Relaxed structures from a DFT study of these cases:
- the reaction O-H* + HfCl4 → O-HfCl3* + HCl at a full inhibitor layer of aniline (bound by aniline + OH* → C6H6N* + H2O; 3.9 per nm²), less one molecule per cell, on amorphous Ta2O5 with 4.7 OH per nm²
- the reaction [C6H6N]* + HfCl4 → Cl* + [C6H6N]HfCl3 at a full inhibitor layer of aniline (bound by aniline + OH* → C6H6N* + H2O; 3.9 per nm²), less one molecule per cell, on amorphous Ta2O5 with 4.7 OH per nm²
- the reaction [C6H5N]H* + HfCl4 → [C6H5N]HfCl3* + HCl at a full inhibitor layer of aniline (bound by aniline + OH* → C6H6N* + H2O; 3.9 per nm²) on amorphous Ta2O5 with 4.7 OH per nm²
- HfCl4 adsorbed on a full inhibitor layer of aniline (bound by aniline + OH* → C6H6N* + H2O; 3.9 per nm²) on amorphous Ta2O5 with 4.7 OH per nm²
- HfCl4 adsorbed on a full inhibitor layer of aniline (bound by aniline + OH* → C6H6N* + H2O; 3.9 per nm²), less one molecule per cell, on amorphous Ta2O5 with 4.7 OH per nm²

They can include metastable forms and reference structures, such as a clean host or a free molecule. Learned potentials proposed many of the starting structures, and made any amorphous part.

A slab (C30Cl3H36HfN5O61Ta24), relaxed in r2SCAN+rVV10 with the first 49 atoms held:
160
Lattice="11.1278 0 0 -0.443 11.4116 0 0 0 32.5" pbc="T T F"
H 3.724 9.519 6
H 2.882 7.387 6.176
O 2.842 9.295 6.318
O 2.924 6.495 6.567
H 0.595 9.244 6.573
H 1.854 0.684 7.546
O 0.745 9.534 7.479
H 6.773 5.905 7.679
O 9.882 7.999 7.74
O 7.698 6.181 7.752
O 4.599 10.291 7.785
O 2.536 0.328 8.125
O 4.84 5.154 8.054
Ta 2.679 9.712 8.248
Ta 3.183 6.081 8.387
O 7.596 0.341 8.471
O 9.711 10.951 8.577
H 5.228 4.593 8.747
O 1.61 5.16 8.701
O 10.525 2.332 8.774
O 10.202 5.142 8.752
Ta 9.133 6.652 8.841
O 3.209 7.957 8.753
Ta 5.841 0.005 9.033
O 1.934 2.64 8.963
Ta 10.502 9.309 9.037
O 4.866 1.625 9.154
Ta 9.224 1.087 9.33
Ta 0.371 3.85 9.551
O 7.918 2.576 9.663
O 1.227 9.525 9.707
Ta 3.028 1.444 9.814
O 8.508 8.423 9.819
O 3.427 10.754 9.916
O -0.254 7.551 10.129
O 3.652 5.793 10.381
O 8.093 5.995 10.474
O 5.946 4.169 10.618
O 5.814 10.594 10.649
Ta 7.89 4.029 10.814
O 9.86 3.814 10.904
O 9.649 0.663 11.041
O 5.704 8.032 10.97
O 10.435 9.963 11.014
O 1.763 1.004 11.234
O 3.557 2.826 11.165
O 1.224 3.877 11.188
Ta 7.494 7.897 11.373
O 2.809 8.551 11.393
Ta 4.322 4.593 11.54
Ta 0.822 8.418 11.56
Ta 4.366 9.52 11.554
Ta -0.257 11.36 12.273
O 1.36 6.8 12.482
O 3.81 11.197 12.531
O -0.063 1.989 12.606
O 7.974 3.538 12.575
O 7.612 9.362 12.558
Ta 1.915 2.718 12.708
O 10.285 8.058 12.747
O 1.01 9.973 12.726
O 2.906 4.645 12.92
O 5.402 5.407 12.933
Ta 10.034 3.587 12.999
O 9.977 5.431 12.994
O 7.742 6.797 12.996
O 4.83 8.927 13.257
O 3.567 2.354 13.69
O 9.623 10.929 13.652
O 1.683 0.862 13.781
O 0.772 3.927 13.809
Ta 3.562 0.446 14.088
H 8.27 1.383 14.1
Ta 1.868 5.885 14.105
Ta 9.742 6.98 14.117
O 7.68 0.62 14.2
Ta 6.58 5.882 14.296
Ta 8.035 10.089 14.316
O 2.945 7.397 14.628
O 9.253 3.119 14.674
O 0.238 6.54 14.99
O 8.747 8.46 14.97
H 3.423 4.041 15.112
Ta 4.259 8.657 15.101
O 3.153 10.19 15.138
O 8.419 5.701 15.175
O 5.749 7.212 15.188
O 6.181 10.032 15.234
O 5.026 0.952 15.317
H 11.005 0.483 15.379
O 6.429 4.251 15.366
N 2.877 4.783 15.546
Ta 6.663 0.449 16.085
Ta 8.118 3.86 16.083
N 8.281 10.818 16.401
C 10.94 0.508 16.455
O 7.549 2.091 16.538
H 1.704 1.492 16.668
H 4.303 2.987 16.859
Cl 10.787 3.885 16.919
C 2.963 4.672 16.915
H 7.364 7.181 16.989
H 7.982 10.018 16.955
N 4.3 8.34 17.116
C 9.38 11.397 17.104
C 0.851 1.067 17.191
H 1.71 6.373 17.338
H 5.039 7.675 17.327
H 2.162 9.964 17.406
C 3.725 3.643 17.504
C 2.254 5.538 17.766
N 6.007 0.061 17.932
N 8.163 4.727 17.895
H 4.815 10.775 17.895
C 7.327 7.056 18.064
C 3.575 8.582 18.277
C 2.48 9.457 18.31
H 6.848 9.103 18.442
C 9.78 0.031 18.502
C 0.784 1.154 18.574
C 7.617 5.795 18.63
Cl 10.568 7.349 18.615
H 7.726 1.914 18.848
Hf 9.987 5.099 18.765
C 3.722 3.45 18.878
C 7.093 8.142 18.883
H 8.482 11.024 19.021
H 1.583 1.627 19.132
C 2.24 5.319 19.137
C 10.8 0.631 19.225
C 6.188 0.464 19.26
H 4.312 2.644 19.304
H 4.718 7.175 19.431
C 3.924 7.91 19.461
C 1.784 9.651 19.496
H 0.928 10.309 19.492
C 7.12 1.449 19.613
C 2.961 4.271 19.706
H 1.705 6.013 19.776
C 7.617 5.681 20.037
H 4.238 10.539 20.013
H 10.725 0.683 20.306
C 7.154 8.033 20.275
C 4.973 11.29 20.272
H 7.724 4.696 20.477
C 3.24 8.133 20.642
C 2.161 9.01 20.671
Cl 10.482 3.969 20.754
H 2.94 4.108 20.776
C 7.4 6.8 20.847
C 7.281 1.809 20.944
H 6.975 8.907 20.891
H 8.036 2.543 21.201
H 3.536 7.595 21.536
C 5.575 0.259 21.596
H 1.607 9.178 21.587
C 6.513 1.224 21.945
H 7.417 6.684 21.924
H 4.515 11.203 22.355
H 6.649 1.513 22.98

A slab (C24Cl4H32HfN4O62Ta24), relaxed in r2SCAN+rVV10 with the first 49 atoms held:
151
Lattice="11.1278 0 0 -0.443 11.4116 0 0 0 27.5" pbc="T T F"
H 3.724 9.519 6
H 2.882 7.387 6.176
O 2.842 9.295 6.318
O 2.924 6.495 6.567
H 0.595 9.244 6.573
H 1.854 0.684 7.546
O 0.745 9.534 7.479
H 6.773 5.905 7.679
O 9.882 7.999 7.74
O 7.698 6.181 7.752
O 4.599 10.291 7.785
O 2.536 0.328 8.125
O 4.84 5.154 8.054
Ta 2.679 9.712 8.248
Ta 3.183 6.081 8.387
O 7.596 0.341 8.471
O 9.711 10.951 8.577
H 5.228 4.593 8.747
O 1.61 5.16 8.701
O 10.525 2.332 8.774
O 10.202 5.142 8.752
Ta 9.133 6.652 8.841
O 3.209 7.957 8.753
Ta 5.841 0.005 9.033
O 1.934 2.64 8.963
Ta 10.502 9.309 9.037
O 4.866 1.625 9.154
Ta 9.224 1.087 9.33
Ta 0.371 3.85 9.551
O 7.918 2.576 9.663
O 1.227 9.525 9.707
Ta 3.028 1.444 9.814
O 8.508 8.423 9.819
O 3.427 10.754 9.916
O -0.254 7.551 10.129
O 3.652 5.793 10.381
O 8.093 5.995 10.474
O 5.946 4.169 10.618
O 5.814 10.594 10.649
Ta 7.89 4.029 10.814
O 9.86 3.814 10.904
O 9.649 0.663 11.041
O 5.704 8.032 10.97
O 10.435 9.963 11.014
O 1.763 1.004 11.234
O 3.557 2.826 11.165
O 1.224 3.877 11.188
Ta 7.494 7.897 11.373
O 2.809 8.551 11.393
Ta 4.362 9.518 11.545
Ta 4.324 4.606 11.553
Ta 0.817 8.41 11.572
Ta -0.26 11.358 12.276
O 1.364 6.822 12.518
O 7.641 9.366 12.541
O 3.796 11.177 12.518
O -0.063 1.991 12.579
O 8 3.488 12.573
Ta 1.928 2.7 12.697
O 1.013 9.973 12.727
O 10.272 8.057 12.756
O 2.912 4.629 12.947
O 5.381 5.473 12.922
Ta 10.059 3.593 12.958
O 9.961 5.434 12.951
O 7.711 6.807 13.004
O 4.818 8.892 13.251
O 3.548 2.329 13.674
O 9.635 10.945 13.668
O 1.642 0.862 13.773
O 0.772 3.924 13.799
H 8.115 1.325 13.892
Ta 3.511 0.406 14.07
O 7.586 0.542 14.089
Ta 1.822 5.816 14.126
Ta 9.704 6.96 14.106
Ta 6.526 5.923 14.338
Ta 8.067 10.059 14.314
O 9.356 3.112 14.69
O 2.918 7.355 14.688
O 0.18 6.496 14.981
O 8.737 8.437 14.99
O 8.366 5.665 15.136
Ta 4.229 8.602 15.065
O 3.127 10.151 15.05
O 6.203 9.97 15.164
O 4.993 0.929 15.252
O 6.339 4.291 15.328
O 5.69 7.211 15.313
H 10.718 0.978 15.35
H 3.32 4.071 15.407
N 2.718 4.846 15.684
Ta 8.088 3.765 15.92
Ta 6.61 0.381 15.965
C 10.592 1.065 16.419
O 7.432 2.034 16.38
N 8.27 10.88 16.358
H 1.017 2.53 16.62
H 1.617 9.225 16.592
C 2.913 5.166 17.025
H 8.025 10.104 16.973
C 9.624 0.301 17.07
C 0.272 1.937 17.142
H 4.717 4.011 17.233
H 1.119 6.351 17.18
N 4.228 8.723 17.157
H 6.921 6.191 17.492
H 5.123 10.138 17.492
N 8.862 4.346 17.616
H 4.863 8.082 17.629
C 1.901 9.382 17.624
C 4.022 4.675 17.734
C 1.994 5.982 17.701
O 5.542 11.053 17.678
H 9.554 3.691 17.994
C 3.209 9.133 18.041
Cl 3.423 1.225 18.075
C 7.74 6.439 18.159
H -0.062 9.998 18.194
C 8.791 5.535 18.351
C 9.497 0.409 18.459
C 0.141 2.047 18.523
C 0.947 9.806 18.538
H 6.906 8.341 18.71
C 7.725 7.642 18.85
C 2.193 6.305 19.034
H 8.291 11.245 18.974
H 0.802 2.7 19.081
C 4.216 5.015 19.064
C 10.314 1.272 19.177
C 9.795 5.843 19.276
Cl 6.589 2.369 19.357
H 10.608 5.142 19.428
C 3.523 9.304 19.402
H 1.477 6.949 19.531
Hf 5.147 0.55 19.582
H 5.075 4.622 19.593
C 3.306 5.836 19.723
C 8.732 7.954 19.757
H 4.491 8.973 19.76
C 1.258 9.979 19.882
C 9.759 7.042 19.971
H 10.194 1.342 20.252
H 8.697 8.887 20.306
C 2.546 9.702 20.318
H 0.502 10.317 20.58
H 10.54 7.265 20.688
Cl 6.278 10.532 20.717
H 3.458 6.096 20.763
H 2.804 9.781 21.367
Cl 4.013 1.243 21.513

A slab (C24Cl4H32HfN4O62Ta24), relaxed in r2SCAN+rVV10 with the first 49 atoms held:
151
Lattice="11.1278 0 0 -0.443 11.4116 0 0 0 27.5" pbc="T T F"
H 3.724 9.519 6
H 2.882 7.387 6.176
O 2.842 9.295 6.318
O 2.924 6.495 6.567
H 0.595 9.244 6.573
H 1.854 0.684 7.546
O 0.745 9.534 7.479
H 6.773 5.905 7.679
O 9.882 7.999 7.74
O 7.698 6.181 7.752
O 4.599 10.291 7.785
O 2.536 0.328 8.125
O 4.84 5.154 8.054
Ta 2.679 9.712 8.248
Ta 3.183 6.081 8.387
O 7.596 0.341 8.471
O 9.711 10.951 8.577
H 5.228 4.593 8.747
O 1.61 5.16 8.701
O 10.525 2.332 8.774
O 10.202 5.142 8.752
Ta 9.133 6.652 8.841
O 3.209 7.957 8.753
Ta 5.841 0.005 9.033
O 1.934 2.64 8.963
Ta 10.502 9.309 9.037
O 4.866 1.625 9.154
Ta 9.224 1.087 9.33
Ta 0.371 3.85 9.551
O 7.918 2.576 9.663
O 1.227 9.525 9.707
Ta 3.028 1.444 9.814
O 8.508 8.423 9.819
O 3.427 10.754 9.916
O -0.254 7.551 10.129
O 3.652 5.793 10.381
O 8.093 5.995 10.474
O 5.946 4.169 10.618
O 5.814 10.594 10.649
Ta 7.89 4.029 10.814
O 9.86 3.814 10.904
O 9.649 0.663 11.041
O 5.704 8.032 10.97
O 10.435 9.963 11.014
O 1.763 1.004 11.234
O 3.557 2.826 11.165
O 1.224 3.877 11.188
Ta 7.494 7.897 11.373
O 2.809 8.551 11.393
Ta 4.362 9.518 11.544
Ta 4.325 4.607 11.553
Ta 0.817 8.409 11.573
Ta -0.261 11.357 12.276
O 1.364 6.822 12.519
O 7.639 9.365 12.543
O 3.798 11.177 12.517
O -0.062 1.99 12.578
O 8 3.488 12.573
Ta 1.929 2.699 12.696
O 1.012 9.972 12.728
O 10.271 8.056 12.756
O 2.912 4.628 12.946
O 5.379 5.476 12.921
Ta 10.061 3.593 12.957
O 9.963 5.433 12.952
O 7.712 6.807 13.003
O 4.818 8.893 13.252
O 3.549 2.328 13.674
O 9.632 10.944 13.667
O 1.642 0.861 13.773
O 0.773 3.923 13.8
H 8.102 1.323 13.882
Ta 3.511 0.405 14.069
O 7.579 0.538 14.089
Ta 1.823 5.814 14.127
Ta 9.705 6.96 14.107
Ta 6.527 5.924 14.337
Ta 8.066 10.058 14.316
O 9.356 3.109 14.689
O 2.921 7.351 14.689
O 0.182 6.496 14.982
O 8.737 8.436 14.991
O 3.125 10.149 15.047
O 8.366 5.664 15.134
Ta 4.23 8.602 15.065
O 6.202 9.967 15.168
O 4.988 0.927 15.258
H 10.724 0.967 15.339
O 6.339 4.288 15.321
O 5.69 7.211 15.315
H 3.325 4.068 15.404
N 2.724 4.843 15.682
Ta 8.087 3.762 15.915
Ta 6.607 0.38 15.968
C 10.598 1.062 16.407
O 7.429 2.033 16.382
N 8.27 10.882 16.359
H 1.025 2.525 16.593
H 1.617 9.24 16.584
C 2.924 5.165 17.023
H 8.03 10.106 16.977
C 9.628 0.306 17.064
C 0.28 1.938 17.121
H 4.739 4.025 17.221
H 1.122 6.338 17.187
N 4.226 8.73 17.159
H 6.889 6.157 17.512
H 5.116 10.141 17.497
N 8.859 4.346 17.61
H 4.858 8.086 17.631
C 1.895 9.389 17.618
C 4.041 4.684 17.725
C 2.003 5.975 17.703
O 5.538 11.057 17.681
H 9.549 3.694 17.995
C 3.201 9.135 18.041
Cl 3.428 1.239 18.113
C 7.724 6.432 18.149
H -0.07 10.004 18.181
C 8.791 5.546 18.33
C 9.503 0.426 18.452
C 0.151 2.061 18.502
C 0.937 9.808 18.53
H 6.879 8.333 18.688
C 7.711 7.648 18.818
C 2.206 6.299 19.036
H 8.296 11.268 18.973
H 0.811 2.72 19.053
C 4.238 5.025 19.055
C 10.323 1.292 19.163
C 9.814 5.881 19.223
Cl 6.612 2.373 19.376
H 10.64 5.193 19.368
C 3.507 9.293 19.405
H 1.489 6.94 19.535
Hf 5.168 0.558 19.595
H 5.103 4.64 19.579
C 3.325 5.839 19.719
C 8.738 7.988 19.692
H 4.474 8.963 19.765
C 9.78 7.092 19.897
C 1.241 9.971 19.876
H 10.203 1.372 20.237
H 8.704 8.93 20.225
C 2.527 9.688 20.317
H 10.574 7.337 20.592
H 0.482 10.305 20.573
Cl 6.29 10.511 20.701
H 3.481 6.102 20.758
H 2.779 9.76 21.368
Cl 4.049 1.218 21.544

A slab (C24Cl4H32HfN4O62Ta24), relaxed in r2SCAN+rVV10 with the first 49 atoms held:
151
Lattice="11.1278 0 0 -0.443 11.4116 0 0 0 27.5" pbc="T T F"
H 3.724 9.519 6
H 2.882 7.387 6.176
O 2.842 9.295 6.318
O 2.924 6.495 6.567
H 0.595 9.244 6.573
H 1.854 0.684 7.546
O 0.745 9.534 7.479
H 6.773 5.905 7.679
O 9.882 7.999 7.74
O 7.698 6.181 7.752
O 4.599 10.291 7.785
O 2.536 0.328 8.125
O 4.84 5.154 8.054
Ta 2.679 9.712 8.248
Ta 3.183 6.081 8.387
O 7.596 0.341 8.471
O 9.711 10.951 8.577
H 5.228 4.593 8.747
O 1.61 5.16 8.701
O 10.525 2.332 8.774
O 10.202 5.142 8.752
Ta 9.133 6.652 8.841
O 3.209 7.957 8.753
Ta 5.841 0.005 9.033
O 1.934 2.64 8.963
Ta 10.502 9.309 9.037
O 4.866 1.625 9.154
Ta 9.224 1.087 9.33
Ta 0.371 3.85 9.551
O 7.918 2.576 9.663
O 1.227 9.525 9.707
Ta 3.028 1.444 9.814
O 8.508 8.423 9.819
O 3.427 10.754 9.916
O -0.254 7.551 10.129
O 3.652 5.793 10.381
O 8.093 5.995 10.474
O 5.946 4.169 10.618
O 5.814 10.594 10.649
Ta 7.89 4.029 10.814
O 9.86 3.814 10.904
O 9.649 0.663 11.041
O 5.704 8.032 10.97
O 10.435 9.963 11.014
O 1.763 1.004 11.234
O 3.557 2.826 11.165
O 1.224 3.877 11.188
Ta 7.494 7.897 11.373
O 2.809 8.551 11.393
Ta 4.362 9.518 11.544
Ta 4.325 4.607 11.553
Ta 0.817 8.408 11.573
Ta -0.26 11.356 12.276
O 1.363 6.82 12.516
O 7.64 9.365 12.543
O 3.798 11.178 12.517
O -0.062 1.99 12.578
O 8.001 3.487 12.573
Ta 1.93 2.698 12.696
O 1.012 9.972 12.728
O 10.27 8.057 12.756
O 2.913 4.628 12.946
O 5.38 5.476 12.922
Ta 10.062 3.593 12.955
O 9.962 5.434 12.952
O 7.711 6.807 13.004
O 4.818 8.895 13.252
O 3.549 2.328 13.674
O 9.634 10.945 13.667
O 1.642 0.861 13.772
O 0.773 3.924 13.8
H 8.11 1.325 13.887
Ta 3.511 0.405 14.069
O 7.583 0.541 14.09
Ta 1.824 5.813 14.125
Ta 9.705 6.96 14.107
Ta 6.526 5.925 14.339
Ta 8.067 10.058 14.316
O 9.356 3.108 14.687
O 2.918 7.352 14.685
O 0.181 6.496 14.981
O 8.739 8.437 14.992
O 3.123 10.149 15.046
O 8.367 5.665 15.134
Ta 4.228 8.601 15.065
O 6.204 9.97 15.167
O 4.988 0.925 15.26
H 10.725 0.97 15.34
O 6.341 4.289 15.323
O 5.688 7.212 15.315
H 3.316 4.063 15.407
N 2.722 4.845 15.683
Ta 8.09 3.764 15.914
Ta 6.611 0.382 15.965
C 10.6 1.063 16.408
O 7.429 2.035 16.381
N 8.272 10.884 16.359
H 1.027 2.526 16.597
H 1.617 9.259 16.595
C 2.926 5.17 17.021
H 8.029 10.109 16.977
C 9.63 0.307 17.065
C 0.282 1.938 17.124
H 4.724 4.004 17.227
H 1.142 6.369 17.178
N 4.223 8.728 17.155
H 5.129 10.155 17.506
N 8.871 4.345 17.606
H 6.853 6.103 17.56
H 4.859 8.088 17.626
C 1.902 9.406 17.627
C 4.033 4.674 17.728
C 2.016 5.994 17.698
O 5.55 11.065 17.688
H 9.572 3.701 17.984
C 3.209 9.142 18.042
Cl 3.437 1.24 18.114
C 7.701 6.403 18.169
H -0.056 10.034 18.201
C 8.794 5.545 18.324
C 9.504 0.426 18.453
C 0.152 2.06 18.505
C 0.952 9.832 18.544
H 6.825 8.286 18.726
C 7.677 7.622 18.833
C 2.221 6.32 19.03
H 8.297 11.268 18.973
H 0.813 2.718 19.057
C 4.232 5.014 19.058
C 10.324 1.291 19.164
C 9.833 5.909 19.187
H 10.678 5.242 19.313
Cl 6.627 2.379 19.372
C 3.524 9.299 19.404
H 1.514 6.973 19.526
Hf 5.178 0.569 19.6
H 5.089 4.615 19.586
C 3.33 5.842 19.718
C 8.72 7.993 19.674
H 4.491 8.964 19.76
C 9.789 7.123 19.855
C 1.265 9.993 19.889
H 10.203 1.372 20.239
H 8.679 8.936 20.204
C 2.552 9.703 20.322
H 10.596 7.393 20.526
H 0.513 10.333 20.589
Cl 6.292 10.52 20.715
H 3.486 6.103 20.758
H 2.811 9.774 21.371
Cl 4.058 1.243 21.543

A slab (C24H32N4O62Ta24), relaxed in r2SCAN+rVV10 with the first 49 atoms held:
146
Lattice="11.1278 0 0 -0.443 11.4116 0 0 0 30" pbc="T T F"
H 3.724 9.519 6
H 2.882 7.387 6.176
O 2.842 9.295 6.318
O 2.924 6.495 6.567
H 0.595 9.244 6.573
H 1.854 0.684 7.546
O 0.745 9.534 7.479
H 6.773 5.905 7.679
O 9.882 7.999 7.74
O 7.698 6.181 7.752
O 4.599 10.291 7.785
O 2.536 0.328 8.125
O 4.84 5.154 8.054
Ta 2.679 9.712 8.248
Ta 3.183 6.081 8.387
O 7.596 0.341 8.471
O 9.711 10.951 8.577
H 5.228 4.593 8.747
O 1.61 5.16 8.701
O 10.525 2.332 8.774
O 10.202 5.142 8.752
Ta 9.133 6.652 8.841
O 3.209 7.957 8.753
Ta 5.841 0.005 9.033
O 1.934 2.64 8.963
Ta 10.502 9.309 9.037
O 4.866 1.625 9.154
Ta 9.224 1.087 9.33
Ta 0.371 3.85 9.551
O 7.918 2.576 9.663
O 1.227 9.525 9.707
Ta 3.028 1.444 9.814
O 8.508 8.423 9.819
O 3.427 10.754 9.916
O -0.254 7.551 10.129
O 3.652 5.793 10.381
O 8.093 5.995 10.474
O 5.946 4.169 10.618
O 5.814 10.594 10.649
Ta 7.89 4.029 10.814
O 9.86 3.814 10.904
O 9.649 0.663 11.041
O 5.704 8.032 10.97
O 10.435 9.963 11.014
O 1.763 1.004 11.234
O 3.557 2.826 11.165
O 1.224 3.877 11.188
Ta 7.494 7.897 11.373
O 2.809 8.551 11.393
Ta 4.366 9.518 11.549
Ta 4.326 4.608 11.554
Ta 0.819 8.419 11.565
Ta -0.272 11.359 12.283
O 1.359 6.812 12.501
O 7.628 9.369 12.545
O 3.809 11.188 12.515
O -0.059 1.99 12.577
O 8.008 3.493 12.575
Ta 1.934 2.695 12.694
O 1.006 9.975 12.729
O 10.278 8.058 12.752
Ta 10.073 3.604 12.947
O 2.912 4.625 12.94
O 5.389 5.466 12.921
O 9.976 5.441 12.958
O 7.723 6.809 13
O 4.836 8.911 13.249
O 3.548 2.318 13.687
O 9.603 10.957 13.659
O 1.638 0.854 13.777
H 8.016 1.326 13.844
O 0.776 3.919 13.797
Ta 3.506 0.388 14.07
O 7.525 0.539 14.105
Ta 1.833 5.845 14.109
Ta 9.707 6.976 14.112
Ta 6.541 5.911 14.337
Ta 8.022 10.08 14.312
O 9.362 3.113 14.692
O 2.942 7.325 14.68
O 0.195 6.514 14.986
O 8.739 8.463 14.979
O 3.077 10.111 15.012
O 8.386 5.67 15.127
Ta 4.25 8.609 15.077
O 6.184 9.972 15.21
H 10.747 0.898 15.309
H 3.21 3.95 15.31
O 6.363 4.288 15.339
O 5.716 7.216 15.288
O 4.912 0.883 15.363
N 2.713 4.775 15.64
Ta 8.118 3.758 15.923
Ta 6.574 0.381 16.052
C 10.646 1.008 16.377
O 7.42 2.06 16.396
N 8.257 10.905 16.373
H 1.146 2.394 16.512
H 1.681 9.303 16.75
C 2.886 4.927 16.999
H 8.021 10.125 16.988
C 9.648 0.306 17.054
C 0.387 1.848 17.066
N 4.254 8.675 17.114
H 4.17 3.209 17.199
H 1.653 6.687 17.155
H 5.128 8.37 17.533
N 8.961 4.353 17.597
C 3.677 4.019 17.73
C 2.26 5.973 17.7
C 2.057 9.508 17.743
H 9.903 4.053 17.841
O 5.667 11.365 17.816
C 3.394 9.207 18.058
C 8.525 5.55 18.186
H 10.462 6.489 18.224
H 6.481 4.875 18.305
H 4.925 10.974 18.302
C 9.551 0.463 18.445
C 0.288 2 18.445
C 9.404 6.611 18.434
H 0.2 10.311 18.413
C 7.162 5.709 18.45
C 1.217 10.063 18.693
C 6.677 6.917 18.933
C 8.911 7.814 18.917
H 0.98 2.646 18.975
H 8.315 11.359 18.978
C 10.425 1.297 19.128
C 3.826 4.155 19.101
C 2.422 6.103 19.07
H 9.598 8.632 19.104
H 5.619 6.996 19.159
C 7.547 7.978 19.16
C 3.83 9.456 19.374
H 7.177 8.921 19.547
H 4.436 3.438 19.642
H 1.939 6.928 19.583
H 4.845 9.192 19.654
C 3.204 5.197 19.785
C 1.662 10.316 19.989
H 10.326 1.405 20.203
C 2.972 9.999 20.323
H 0.995 10.754 20.721
H 3.324 5.302 20.856
H 3.337 10.175 21.329

A slab (C24H32N4O62Ta24), relaxed in r2SCAN+rVV10 with the first 49 atoms held:
146
Lattice="11.1278 0 0 -0.443 11.4116 0 0 0 30" pbc="T T F"
H 3.724 9.519 6
H 2.882 7.387 6.176
O 2.842 9.295 6.318
O 2.924 6.495 6.567
H 0.595 9.244 6.573
H 1.854 0.684 7.546
O 0.745 9.534 7.479
H 6.773 5.905 7.679
O 9.882 7.999 7.74
O 7.698 6.181 7.752
O 4.599 10.291 7.785
O 2.536 0.328 8.125
O 4.84 5.154 8.054
Ta 2.679 9.712 8.248
Ta 3.183 6.081 8.387
O 7.596 0.341 8.471
O 9.711 10.951 8.577
H 5.228 4.593 8.747
O 1.61 5.16 8.701
O 10.525 2.332 8.774
O 10.202 5.142 8.752
Ta 9.133 6.652 8.841
O 3.209 7.957 8.753
Ta 5.841 0.005 9.033
O 1.934 2.64 8.963
Ta 10.502 9.309 9.037
O 4.866 1.625 9.154
Ta 9.224 1.087 9.33
Ta 0.371 3.85 9.551
O 7.918 2.576 9.663
O 1.227 9.525 9.707
Ta 3.028 1.444 9.814
O 8.508 8.423 9.819
O 3.427 10.754 9.916
O -0.254 7.551 10.129
O 3.652 5.793 10.381
O 8.093 5.995 10.474
O 5.946 4.169 10.618
O 5.814 10.594 10.649
Ta 7.89 4.029 10.814
O 9.86 3.814 10.904
O 9.649 0.663 11.041
O 5.704 8.032 10.97
O 10.435 9.963 11.014
O 1.763 1.004 11.234
O 3.557 2.826 11.165
O 1.224 3.877 11.188
Ta 7.494 7.897 11.373
O 2.809 8.551 11.393
Ta 4.325 4.609 11.552
Ta 0.819 8.412 11.568
Ta 4.367 9.516 11.552
Ta -0.266 11.357 12.277
O 1.36 6.806 12.499
O 7.631 9.369 12.546
O 3.812 11.186 12.521
O -0.056 1.99 12.581
O 8.001 3.492 12.574
Ta 1.933 2.699 12.693
O 1.007 9.971 12.729
O 10.28 8.053 12.76
O 2.91 4.622 12.932
O 5.378 5.497 12.907
Ta 10.066 3.596 12.961
O 9.967 5.435 12.972
O 7.723 6.813 13
O 4.83 8.906 13.255
O 3.555 2.322 13.686
O 9.611 10.957 13.656
O 1.649 0.854 13.778
O 0.778 3.918 13.8
H 8.03 1.326 13.859
Ta 3.516 0.399 14.073
O 7.531 0.539 14.111
Ta 1.833 5.839 14.114
Ta 9.71 6.972 14.122
Ta 6.53 5.93 14.323
Ta 8.035 10.081 14.312
O 9.353 3.111 14.691
O 2.934 7.327 14.673
O 0.196 6.511 14.99
O 8.738 8.462 14.982
O 3.092 10.125 15.036
O 8.364 5.668 15.132
Ta 4.237 8.609 15.085
O 6.196 9.97 15.217
H 10.818 0.86 15.298
H 3.237 3.947 15.254
O 6.326 4.288 15.294
O 5.706 7.217 15.303
O 4.927 0.892 15.363
N 2.755 4.769 15.615
Ta 8.063 3.758 15.902
Ta 6.58 0.366 16.056
C 10.685 1.021 16.356
O 7.42 2.06 16.409
N 8.285 10.926 16.365
H 1.18 2.415 16.473
H 1.703 9.482 16.841
C 9.66 0.359 17.033
C 0.406 1.894 17.029
H 4.449 3.3 17.009
C 3.054 4.939 16.952
H 8.084 10.142 16.986
N 4.219 8.617 17.125
H 1.718 6.605 17.245
H 5.017 8.149 17.542
C 3.974 4.085 17.591
N 8.827 4.376 17.607
C 2.44 5.945 17.715
H 6.865 6.173 17.686
C 2.127 9.652 17.821
O 5.679 11.34 17.812
H 9.508 3.734 18.018
C 8.911 5.674 18.134
C 7.814 6.538 18.067
C 3.435 9.217 18.097
H 4.987 10.918 18.346
C 9.517 0.59 18.409
C 0.265 2.114 18.395
H 7.086 8.52 18.442
C 7.939 7.851 18.504
H 0.371 10.612 18.556
H -0.161 5.464 18.728
C 10.112 6.13 18.685
C 1.374 10.279 18.799
H 8.697 0.115 18.939
H 0.944 2.781 18.914
C 4.28 4.248 18.932
C 9.141 8.311 19.031
C 10.376 1.451 19.081
C 2.751 6.095 19.058
C 10.222 7.439 19.128
H 4.996 3.58 19.399
H 9.239 9.334 19.372
C 3.929 9.399 19.403
H 0.034 7.791 19.536
H 2.275 6.886 19.627
C 3.673 5.256 19.678
H 4.915 9.013 19.652
H 10.243 1.611 20.145
C 1.88 10.476 20.082
C 3.158 10.019 20.379
H 3.913 5.384 20.727
H 1.282 10.971 20.837
H 3.564 10.142 21.377
